Relaxed structures: Pm-3m NbIr3(100) on F-43m ZnS(100)

2 cells of NbIr3(100) on 2 of ZnS(100), with [01-1] along [001]; the film is strained by −2.3% and −2.3% in the plane and +1.8% along its normal. The learned potential PET-MAD placed the film on the substrate, for up to three pairs of terminations. DFT then relaxed up to 6 Å on each side of the interface, with the rest of the substrate held and the rest of the film rigid, and the same atoms of each slab alone.

The interface (18 Ir, 6 Nb, 14 S and 14 Zn atoms), relaxed in r2SCAN+rVV10:
52
Lattice="3.7975 3.7975 0 -3.7975 3.7975 0 0 0 43.2" pbc="T T F"
S -0.004 1.899 6.7
Zn -0.004 0.452 8.31
Zn -0.002 3.349 8.308
S -1.901 3.801 9.571
S 1.893 3.801 9.573
Zn -1.876 5.699 10.925
Zn 1.87 5.699 10.927
S -0.003 1.899 12.253
S -0.003 5.697 12.282
Zn 0 0 13.608
Zn 0 3.797 13.608
S -1.899 3.798 14.951
S 1.899 3.797 14.951
Zn -1.899 1.899 16.294
Zn 1.899 1.899 16.294
S 0 1.899 17.636
S 0 5.696 17.636
Zn 0 0 18.979
Zn 0 3.797 18.979
S -1.899 3.769 20.287
S 1.899 3.81 20.345
Zn -1.898 5.638 21.608
Zn -1.898 1.941 21.701
S 0.058 1.931 23.004
S -0.057 5.729 23.004
Zn 0.52 3.911 24.365
Zn 3.278 3.911 24.365
S -1.898 3.068 25.282
Ir 1.899 4.875 26.549
Ir -0.005 3.01 26.713
Ir -1.898 4.929 26.729
Ir 0.007 6.809 26.713
Nb 0.001 1.084 28.557
Ir -1.898 2.974 28.631
Ir 1.9 3.026 28.619
Nb 0.001 4.881 28.557
Ir 0.001 3.004 30.608
Ir -1.898 4.901 30.598
Ir 1.9 4.904 30.607
Ir 0 6.801 30.608
Nb 0.002 1.106 32.538
Nb 0.002 4.904 32.538
Ir -1.899 3.004 32.578
Ir 1.898 3.004 32.578
Ir 0.002 3.001 34.56
Ir -1.897 4.902 34.559
Ir 1.9 4.902 34.559
Ir 0.002 6.799 34.56
Nb 0.006 1.105 36.528
Ir -1.895 3 36.472
Ir 1.902 3 36.472
Nb 0.006 4.903 36.528

The strained slab of Pm-3m NbIr3(100) alone (18 Ir and 6 Nb atoms), relaxed in r2SCAN+rVV10:
24
Lattice="3.7975 3.7975 0 -3.7975 3.7975 0 0 0 23.04" pbc="T T F"
Ir 0.002 3.004 6.61
Ir -1.897 4.903 6.61
Ir 1.901 4.903 6.61
Ir 0.002 6.802 6.61
Nb 0.002 1.106 8.419
Nb 0.002 4.903 8.419
Ir -1.897 3.004 8.531
Ir 1.901 3.004 8.531
Ir 0.002 3.004 10.486
Ir -1.897 4.903 10.486
Ir 1.901 4.903 10.486
Ir 0.002 6.802 10.486
Nb 0.003 1.106 12.426
Nb 0.003 4.904 12.426
Ir -1.898 3.004 12.466
Ir 1.899 3.004 12.466
Ir 0.003 3.001 14.448
Ir -1.896 4.902 14.447
Ir 1.901 4.902 14.447
Ir 0.003 6.799 14.448
Nb 0.007 1.105 16.416
Ir -1.894 3 16.361
Ir 1.904 3 16.361
Nb 0.007 4.903 16.416

The interface (18 Ir, 6 Nb, 14 S and 14 Zn atoms), relaxed in r2SCAN+rVV10:
52
Lattice="3.7975 3.7975 0 -3.7975 3.7975 0 0 0 43.2" pbc="T T F"
S -0.004 1.899 6.656
Zn -0.004 0.452 8.265
Zn -0.002 3.349 8.264
S -1.901 3.801 9.527
S 1.893 3.801 9.529
Zn -1.876 5.699 10.881
Zn 1.87 5.699 10.883
S -0.003 1.899 12.209
S -0.003 5.697 12.238
Zn 0 0 13.564
Zn 0 3.797 13.564
S -1.899 3.798 14.907
S 1.899 3.797 14.907
Zn -1.899 1.899 16.249
Zn 1.899 1.899 16.249
S 0 1.899 17.592
S 0 5.696 17.592
Zn 0 0 18.935
Zn 0 3.797 18.935
S -1.899 3.79 20.247
S 1.899 3.797 20.306
Zn -1.898 1.945 21.625
Zn -1.898 5.641 21.61
S 0.009 1.896 22.971
S -0.008 5.694 22.971
Zn 0.544 3.802 24.312
Zn 3.254 3.802 24.312
S -1.898 3.676 25.256
Nb 1.9 1.93 26.731
Nb 1.9 5.433 26.715
Ir -0.054 3.687 26.787
Ir 0.055 7.484 26.787
Ir -0.001 1.788 28.688
Ir -1.898 3.691 28.703
Ir 1.899 3.685 28.722
Ir 0.003 5.586 28.688
Ir 0.008 3.686 30.694
Nb -1.898 5.574 30.741
Nb 1.899 5.597 30.743
Ir -0.007 7.484 30.694
Ir 0.001 1.788 32.675
Ir -1.898 3.686 32.676
Ir 1.899 3.686 32.676
Ir 0.001 5.586 32.675
Ir 0.001 3.686 34.672
Nb -1.897 5.586 34.718
Nb 1.901 5.586 34.718
Ir 0.001 7.484 34.672
Ir 0.004 1.787 36.549
Ir -1.895 3.688 36.548
Ir 1.903 3.688 36.548
Ir 0.004 5.585 36.549

The strained slab of Pm-3m NbIr3(100) alone (18 Ir and 6 Nb atoms), relaxed in r2SCAN+rVV10:
24
Lattice="3.7975 3.7975 0 -3.7975 3.7975 0 0 0 23.04" pbc="T T F"
Nb -1.899 5.58 6.57
Nb 1.898 5.58 6.57
Ir 0 3.681 6.697
Ir 0 7.478 6.697
Ir 0 1.782 8.59
Ir -1.899 3.681 8.59
Ir 1.898 3.681 8.59
Ir 0 5.58 8.59
Ir 0 3.681 10.568
Nb -1.899 5.58 10.588
Nb 1.898 5.58 10.588
Ir 0 7.478 10.568
Ir -0.001 1.782 12.54
Ir -1.899 3.68 12.54
Ir 1.898 3.68 12.54
Ir -0.001 5.58 12.54
Ir 0 3.681 14.537
Ir -0.001 7.478 14.537
Nb -1.898 5.58 14.582
Nb 1.899 5.58 14.582
Ir 0.003 1.782 16.413
Ir -1.896 3.682 16.413
Ir 1.901 3.682 16.413
Ir 0.003 5.579 16.413

The interface (18 Ir, 6 Nb, 14 S and 14 Zn atoms), relaxed in r2SCAN+rVV10:
52
Lattice="3.7975 3.7975 0 -3.7975 3.7975 0 0 0 43.2" pbc="T T F"
Zn 1.893 1.901 7.188
S -0.215 1.901 7.389
S 0.205 5.699 7.384
Zn -0.002 0.001 8.775
Zn -0.002 3.801 8.775
S -1.901 3.815 10.127
S 1.896 3.783 10.125
Zn -1.898 1.899 11.465
Zn 1.899 1.901 11.487
S 0 1.899 12.809
S 0 5.696 12.809
Zn 0 0 14.152
Zn 0 3.797 14.152
S -1.899 3.798 15.494
S 1.899 3.797 15.494
Zn -1.899 1.899 16.837
Zn 1.899 1.899 16.837
S 0 1.899 18.179
S 0 5.696 18.179
Zn -0.001 3.797 19.507
Zn 3.797 3.797 19.527
S -1.884 3.797 20.855
S 1.882 3.796 20.855
Zn 1.897 1.898 22.204
Zn 1.897 5.695 22.203
S -0.002 1.71 23.519
S -0.002 5.884 23.519
Zn -0.007 3.797 24.378
Nb -0.006 1.726 26.112
Nb -0.005 5.868 26.112
Ir -1.812 3.797 26.34
Ir 1.8 3.797 26.34
Ir 1.893 1.898 28.233
Ir 3.791 3.797 28.232
Ir 1.893 5.696 28.233
Ir -0.006 3.797 28.294
Nb -0.006 1.909 30.219
Ir -1.912 3.797 30.214
Ir 1.9 3.797 30.214
Nb -0.006 5.686 30.219
Ir 1.892 1.899 32.188
Ir -0.006 3.797 32.188
Ir 3.791 3.797 32.188
Ir 1.892 5.696 32.188
Nb -0.005 1.899 34.23
Ir -1.905 3.797 34.184
Ir 1.893 3.797 34.184
Nb -0.005 5.697 34.23
Ir 1.896 1.898 36.061
Ir -0.003 3.798 36.061
Ir 3.794 3.798 36.061
Ir 1.896 5.695 36.061
